Relaxed structures from a DFT study of the etch step SF6(g) → 3 F (each on 1 Si) + SF3 (near the surface, with no covalent bond to it), where the SF3 is held as a cation (SF6 breaking its S-F bond) on bare CoSi2(111), ending in a Si-Co-Si trilayer

They can include metastable forms and reference structures, such as a clean host or a free molecule. Learned potentials proposed many of the starting structures, and made any amorphous part.

A slab (Co27F6SSi54), relaxed in r2SCAN+rVV10 with the first 27 atoms held:
88
Lattice="11.2586 0 0 -5.6293 9.7502 0 0 0 25" pbc="T T F"
Si 0 0 6
Si 3.753 0 6
Si 7.506 0 6
Si -1.876 3.25 6
Si 1.876 3.25 6
Si 5.629 3.25 6
Si -3.753 6.5 6
Si 0 6.5 6
Si 3.753 6.5 6
Co 0 2.167 6.766
Co 3.753 2.167 6.766
Co 7.506 2.167 6.766
Co -1.876 5.417 6.766
Co 1.876 5.417 6.766
Co 5.629 5.417 6.766
Co -3.753 8.667 6.766
Co 0 8.667 6.766
Co 3.753 8.667 6.766
Si 1.876 1.083 7.532
Si 5.629 1.083 7.532
Si 9.382 1.083 7.532
Si 0 4.333 7.532
Si 3.753 4.333 7.532
Si 7.506 4.333 7.532
Si -1.876 7.583 7.532
Si 1.876 7.583 7.532
Si 5.629 7.583 7.532
Si 0.005 2.164 9.041
Si 3.756 2.165 9.042
Si 7.512 2.166 9.042
Si -1.873 5.412 9.042
Si 1.881 5.412 9.043
Si 5.634 5.414 9.042
Si -3.751 8.664 9.042
Si 0.004 8.665 9.046
Si 3.76 8.665 9.043
Co 1.879 1.081 9.842
Co 5.634 1.084 9.842
Co 9.389 1.082 9.842
Co 0.004 4.329 9.842
Co 3.758 4.331 9.845
Co 7.51 4.331 9.845
Co -1.875 7.58 9.841
Co 1.882 7.58 9.841
Co 5.634 7.58 9.845
Si -1.873 3.248 10.636
Si 1.881 3.247 10.633
Si 5.634 3.25 10.636
Si -3.75 6.497 10.637
Si 0.004 6.497 10.624
Si 3.759 6.497 10.635
Si -5.625 9.747 10.636
Si -1.873 9.748 10.625
Si 1.882 9.749 10.623
Si 1.884 1.079 12.137
Si 5.639 1.082 12.137
Si 9.395 1.079 12.137
Si 0.009 4.324 12.137
Si 3.763 4.328 12.138
Si 7.515 4.329 12.138
Si -1.872 7.575 12.135
Si 1.891 7.576 12.135
Si 5.64 7.577 12.14
Co -1.868 3.246 12.933
Co 1.884 3.245 12.93
Co 5.638 3.246 12.934
Co -3.744 6.494 12.936
Co 0.008 6.494 12.917
Co 3.761 6.495 12.933
Co -5.621 9.745 12.934
Co -1.869 9.745 12.919
Co 1.886 9.745 12.915
Si 0.006 8.661 13.55
Si 0.005 2.164 13.589
Si 3.758 2.163 13.584
Si 7.512 2.162 13.583
Si -1.87 5.415 13.586
Si 1.88 5.414 13.585
Si 5.635 5.413 13.591
Si -3.746 8.663 13.588
Si 3.756 8.664 13.586
F 5.83 0.534 16.606
F 1.096 8.252 16.793
F -1.11 8.515 16.936
S 0.135 9.132 17.679
F 1.38 9.748 18.416
F 4.803 0.261 18.561
F 0.068 7.981 18.749

A slab (Co27F6SSi54), relaxed in r2SCAN+rVV10 with the first 27 atoms held:
88
Lattice="11.2586 0 0 -5.6293 9.7502 0 0 0 25" pbc="T T F"
Si 0 0 6
Si 3.753 0 6
Si 7.506 0 6
Si -1.876 3.25 6
Si 1.876 3.25 6
Si 5.629 3.25 6
Si -3.753 6.5 6
Si 0 6.5 6
Si 3.753 6.5 6
Co 0 2.167 6.766
Co 3.753 2.167 6.766
Co 7.506 2.167 6.766
Co -1.876 5.417 6.766
Co 1.876 5.417 6.766
Co 5.629 5.417 6.766
Co -3.753 8.667 6.766
Co 0 8.667 6.766
Co 3.753 8.667 6.766
Si 1.876 1.083 7.532
Si 5.629 1.083 7.532
Si 9.382 1.083 7.532
Si 0 4.333 7.532
Si 3.753 4.333 7.532
Si 7.506 4.333 7.532
Si -1.876 7.583 7.532
Si 1.876 7.583 7.532
Si 5.629 7.583 7.532
Si 0.004 2.164 9.04
Si 3.757 2.165 9.041
Si 7.512 2.165 9.041
Si -1.872 5.413 9.041
Si 1.882 5.414 9.041
Si 5.634 5.414 9.041
Si -3.75 8.664 9.041
Si 0.005 8.664 9.043
Si 3.759 8.665 9.041
Co 1.879 1.082 9.844
Co 5.634 1.083 9.843
Co 9.387 1.082 9.844
Co 0.004 4.33 9.844
Co 3.757 4.331 9.845
Co 7.51 4.331 9.845
Co -1.873 7.58 9.843
Co 1.882 7.581 9.843
Co 5.633 7.581 9.845
Si -1.872 3.248 10.637
Si 1.881 3.248 10.637
Si 5.633 3.249 10.637
Si -3.75 6.497 10.636
Si 0.005 6.498 10.63
Si 3.758 6.497 10.638
Si -5.625 9.747 10.637
Si -1.872 9.748 10.628
Si 1.881 9.749 10.633
Si 1.885 1.078 12.139
Si 5.64 1.081 12.138
Si 9.393 1.078 12.138
Si 0.01 4.325 12.139
Si 3.763 4.328 12.141
Si 7.516 4.328 12.14
Si -1.869 7.576 12.138
Si 1.889 7.577 12.138
Si 5.639 7.578 12.14
Co -1.868 3.244 12.932
Co 1.885 3.245 12.933
Co 5.639 3.246 12.933
Co -3.745 6.496 12.933
Co 0.008 6.494 12.923
Co 3.762 6.495 12.934
Co -5.621 9.745 12.933
Co -1.868 9.745 12.92
Co 1.886 9.746 12.927
Si 0.005 2.163 13.591
Si 3.759 2.162 13.588
Si 7.511 2.163 13.59
Si -1.871 5.413 13.583
Si 1.88 5.414 13.589
Si 5.635 5.413 13.591
Si -3.746 8.664 13.587
Si 0.008 8.664 13.565
Si 3.757 8.664 13.59
F -1.936 7.813 16.644
F -0.795 9.719 16.801
F 0.268 7.768 16.954
S -0.948 8.436 17.702
F -2.163 9.103 18.445
F -1.1 7.153 18.6
F 0.041 9.057 18.755

A slab (Co27F6SSi54), relaxed in r2SCAN+rVV10 with the first 27 atoms held:
88
Lattice="11.2586 0 0 -5.6293 9.7502 0 0 0 25" pbc="T T F"
Si 0 0 6
Si 3.753 0 6
Si 7.506 0 6
Si -1.876 3.25 6
Si 1.876 3.25 6
Si 5.629 3.25 6
Si -3.753 6.5 6
Si 0 6.5 6
Si 3.753 6.5 6
Co 0 2.167 6.766
Co 3.753 2.167 6.766
Co 7.506 2.167 6.766
Co -1.876 5.417 6.766
Co 1.876 5.417 6.766
Co 5.629 5.417 6.766
Co -3.753 8.667 6.766
Co 0 8.667 6.766
Co 3.753 8.667 6.766
Si 1.876 1.083 7.532
Si 5.629 1.083 7.532
Si 9.382 1.083 7.532
Si 0 4.333 7.532
Si 3.753 4.333 7.532
Si 7.506 4.333 7.532
Si -1.876 7.583 7.532
Si 1.876 7.583 7.532
Si 5.629 7.583 7.532
Si 0.004 2.164 9.041
Si 3.757 2.165 9.042
Si 7.512 2.165 9.041
Si -1.872 5.412 9.041
Si 1.882 5.413 9.041
Si 5.634 5.414 9.041
Si -3.749 8.664 9.042
Si 0.006 8.664 9.043
Si 3.759 8.664 9.041
Co 1.88 1.082 9.843
Co 5.635 1.082 9.843
Co 9.388 1.081 9.844
Co 0.005 4.33 9.844
Co 3.758 4.331 9.845
Co 7.511 4.331 9.845
Co -1.872 7.579 9.843
Co 1.883 7.58 9.843
Co 5.634 7.58 9.845
Si -1.872 3.247 10.638
Si 1.881 3.248 10.638
Si 5.634 3.249 10.638
Si -3.749 6.497 10.637
Si 0.005 6.497 10.632
Si 3.758 6.497 10.638
Si -5.625 9.747 10.637
Si -1.872 9.748 10.627
Si 1.882 9.748 10.633
Si 1.885 1.079 12.138
Si 5.641 1.081 12.138
Si 9.394 1.078 12.139
Si 0.01 4.326 12.139
Si 3.763 4.328 12.141
Si 7.516 4.328 12.14
Si -1.868 7.576 12.138
Si 1.89 7.576 12.138
Si 5.639 7.577 12.14
Co -1.868 3.245 12.933
Co 1.885 3.245 12.934
Co 5.639 3.246 12.935
Co -3.744 6.495 12.934
Co 0.008 6.494 12.926
Co 3.762 6.495 12.935
Co -5.621 9.745 12.933
Co -1.868 9.746 12.918
Co 1.887 9.746 12.927
Si 0.005 2.164 13.592
Si 3.76 2.162 13.588
Si 7.511 2.163 13.591
Si -1.87 5.413 13.589
Si 1.881 5.414 13.591
Si 5.635 5.414 13.592
Si -3.746 8.665 13.585
Si 0.008 8.663 13.565
Si 3.757 8.664 13.59
F -1.954 7.98 16.593
F -0.607 9.748 16.751
F 0.207 7.697 17.045
S -0.963 8.532 17.688
F -2.134 9.368 18.325
F -1.319 7.317 18.621
F 0.027 9.082 18.778
